Relaxed structures: SrH2S2

Sheets with different numbers of (0001) layers were taken from layered SrH2S2, stacked as in the bulk. Indices refer to the conventional cell of the ordered crystal (P-3m1). Each sheet stands free in vacuum, and its atoms and in-plane lattice relaxed.

SrH2S2 (P-3m1), relaxed in HSE06+D3 (VASP):
{"group": "P-3m1", "cell": {"a": 4.641, "c": 5.955}, "sites": [["H", "2d", "1/3", "2/3", 0.4533], ["S", "2d", "1/3", "2/3", 0.2288], ["Sr", "1a", 0, 0, 0]]}

SrH2S2 (P-3m1), relaxed in BEEF-vdW (VASP):
{"group": "P-3m1", "cell": {"a": 4.715, "c": 6.282}, "sites": [["H", "2d", "1/3", "2/3", 0.4329], ["S", "2d", "1/3", "2/3", 0.2198], ["Sr", "1a", 0, 0, 0]]}

SrH2S2 (P-3m1), relaxed in LDA (SIESTA):
{"group": "P-3m1", "cell": {"a": 4.539, "c": 5.529}, "sites": [["H", "2d", "1/3", "2/3", 0.4932], ["S", "2d", "1/3", "2/3", 0.2426], ["Sr", "1a", 0, 0, 0]]}

A sheet of SrH2S2 (P-3m1), 1 layer, relaxed in HSE06+D3 (VASP):
5
Lattice="4.6565 0 0 -2.3282 4.0326 0 0 0 18.459" pbc="T T F"
H 0 2.688 6.534
S 0 2.688 7.868
Sr 0 0 9.23
S 2.328 1.344 10.591
H 2.328 1.344 11.925

A sheet of SrH2S2 (P-3m1), 1 layer, relaxed in rVV10 (our DFT code):
5
Lattice="4.6581 0 0 -2.329 4.034 0 0 0 18.459" pbc="T T F"
H 0 2.689 6.51
S 0 2.689 7.859
Sr 0 0 9.23
S 2.329 1.345 10.6
H 2.329 1.345 11.949

A sheet of SrH2S2 (P-3m1), 1 layer, relaxed in r2SCAN+D3(BJ) (our DFT code):
5
Lattice="4.6404 0 0 -2.3202 4.0187 0 0 0 18.459" pbc="T T F"
H 0 2.679 6.521
S 0 2.679 7.86
Sr 0 0 9.23
S 2.32 1.34 10.599
H 2.32 1.34 11.938

A sheet of SrH2S2 (P-3m1), 1 layer, relaxed in BEEF-vdW (VASP):
5
Lattice="4.7149 0 0 -2.3574 4.0832 0 0 0 18.459" pbc="T T F"
H 0 2.722 6.512
S 0 2.722 7.849
Sr 0 0 9.23
S 2.357 1.361 10.61
H 2.357 1.361 11.948

A sheet of SrH2S2 (P-3m1), 1 layer, relaxed in LDA (SIESTA):
5
Lattice="4.554 0 0 -2.277 3.9439 0 0 0 18.459" pbc="T T F"
H 0 2.629 6.533
S 0 2.629 7.909
Sr 0 0 9.23
S 2.277 1.315 10.55
H 2.277 1.315 11.926

A sheet of SrH2S2 (P-3m1), 2 layers, relaxed in HSE06+D3 (VASP):
10
Lattice="4.6528 0 0 -2.3264 4.0294 0 0 0 24.2479" pbc="T T F"
H 0 2.686 6.436
S 0 2.686 7.771
Sr 0 0 9.131
S 2.326 1.343 10.493
H 2.326 1.343 11.83
H 0 2.686 12.418
S 0 2.686 13.755
Sr 0 0 15.117
S 2.326 1.343 16.477
H 2.326 1.343 17.811

A sheet of SrH2S2 (P-3m1), 2 layers, relaxed in rVV10 (our DFT code):
10
Lattice="4.6508 0 0 -2.3254 4.0277 0 0 0 24.2479" pbc="T T F"
H 0 2.685 6.497
S 0 2.685 7.846
Sr 0 0 9.217
S 2.325 1.343 10.596
H 2.325 1.343 11.949
H 0 2.685 12.298
S 0 2.685 13.652
Sr 0 0 15.031
S 2.325 1.343 16.402
H 2.325 1.343 17.751

A sheet of SrH2S2 (P-3m1), 2 layers, relaxed in r2SCAN+D3(BJ) (our DFT code):
10
Lattice="4.6303 0 0 -2.3152 4.01 0 0 0 24.2479" pbc="T T F"
H 0 2.673 6.488
S 0 2.673 7.827
Sr 0 0 9.198
S 2.315 1.337 10.574
H 2.315 1.337 11.915
H 0 2.673 12.333
S 0 2.673 13.674
Sr 0 0 15.05
S 2.315 1.337 16.421
H 2.315 1.337 17.76

A sheet of SrH2S2 (P-3m1), 2 layers, relaxed in BEEF-vdW (VASP):
10
Lattice="4.71 0 0 -2.355 4.079 0 0 0 24.2479" pbc="T T F"
H 0 2.719 6.227
S 0 2.719 7.565
Sr 0 0 8.946
S 2.355 1.36 10.334
H 2.355 1.36 11.673
H 0 2.719 12.575
S 0 2.719 13.914
Sr 0 0 15.302
S 2.355 1.36 16.683
H 2.355 1.36 18.021

A sheet of SrH2S2 (P-3m1), 2 layers, relaxed in LDA (SIESTA):
10
Lattice="4.5459 0 0 -2.2729 3.9368 0 0 0 24.2479" pbc="T T F"
H 0 2.625 6.664
S 0 2.625 8.039
Sr 0 0 9.364
S 2.273 1.312 10.702
H 2.273 1.312 12.088
H 0 2.625 12.16
S 0 2.625 13.546
Sr 0 0 14.884
S 2.273 1.312 16.209
H 2.273 1.312 17.584

A sheet of SrH2S2 (P-3m1), 4 layers, relaxed in HSE06+D3 (VASP):
20
Lattice="4.6434 0 0 -2.3217 4.0213 0 0 0 35.8258" pbc="T T F"
H 0 2.681 6.246
S 0 2.681 7.581
Sr 0 0 8.944
S 2.322 1.34 10.311
H 2.322 1.34 11.647
H 0 2.681 12.228
S 0 2.681 13.565
Sr 0 0 14.928
S 2.322 1.34 16.291
H 2.322 1.34 17.628
H 0 2.681 18.198
S 0 2.681 19.535
Sr 0 0 20.898
S 2.322 1.34 22.261
H 2.322 1.34 23.598
H 0 2.681 24.178
S 0 2.681 25.515
Sr 0 0 26.881
S 2.322 1.34 28.245
H 2.322 1.34 29.579

A sheet of SrH2S2 (P-3m1), 4 layers, relaxed in rVV10 (our DFT code):
20
Lattice="4.648 0 0 -2.324 4.0252 0 0 0 35.8258" pbc="T T F"
H 0 2.684 6.495
S 0 2.684 7.844
Sr 0 0 9.216
S 2.324 1.342 10.596
H 2.324 1.342 11.949
H 0 2.684 12.289
S 0 2.684 13.643
Sr 0 0 15.018
S 2.324 1.342 16.394
H 2.324 1.342 17.748
H 0 2.684 18.078
S 0 2.684 19.431
Sr 0 0 20.807
S 2.324 1.342 22.183
H 2.324 1.342 23.537
H 0 2.684 23.876
S 0 2.684 25.23
Sr 0 0 26.61
S 2.324 1.342 27.982
H 2.324 1.342 29.331

A sheet of SrH2S2 (P-3m1), 4 layers, relaxed in r2SCAN+D3(BJ) (our DFT code):
20
Lattice="4.6262 0 0 -2.3131 4.0064 0 0 0 35.8258" pbc="T T F"
H 0 2.671 6.461
S 0 2.671 7.799
Sr 0 0 9.171
S 2.313 1.335 10.549
H 2.313 1.335 11.889
H 0 2.671 12.291
S 0 2.671 13.632
Sr 0 0 15.004
S 2.313 1.335 16.376
H 2.313 1.335 17.717
H 0 2.671 18.108
S 0 2.671 19.449
Sr 0 0 20.822
S 2.313 1.335 22.194
H 2.313 1.335 23.535
H 0 2.671 23.936
S 0 2.671 25.277
Sr 0 0 26.655
S 2.313 1.335 28.027
H 2.313 1.335 29.365

A sheet of SrH2S2 (P-3m1), 4 layers, relaxed in BEEF-vdW (VASP):
20
Lattice="4.7122 0 0 -2.3561 4.0809 0 0 0 35.8258" pbc="T T F"
H 0 2.721 5.709
S 0 2.721 7.047
Sr 0 0 8.425
S 2.356 1.36 9.812
H 2.356 1.36 11.15
H 0 2.721 12.035
S 0 2.721 13.374
Sr 0 0 14.757
S 2.356 1.36 16.141
H 2.356 1.36 17.48
H 0 2.721 18.346
S 0 2.721 19.684
Sr 0 0 21.068
S 2.356 1.36 22.452
H 2.356 1.36 23.79
H 0 2.721 24.675
S 0 2.721 26.014
Sr 0 0 27.401
S 2.356 1.36 28.779
H 2.356 1.36 30.117
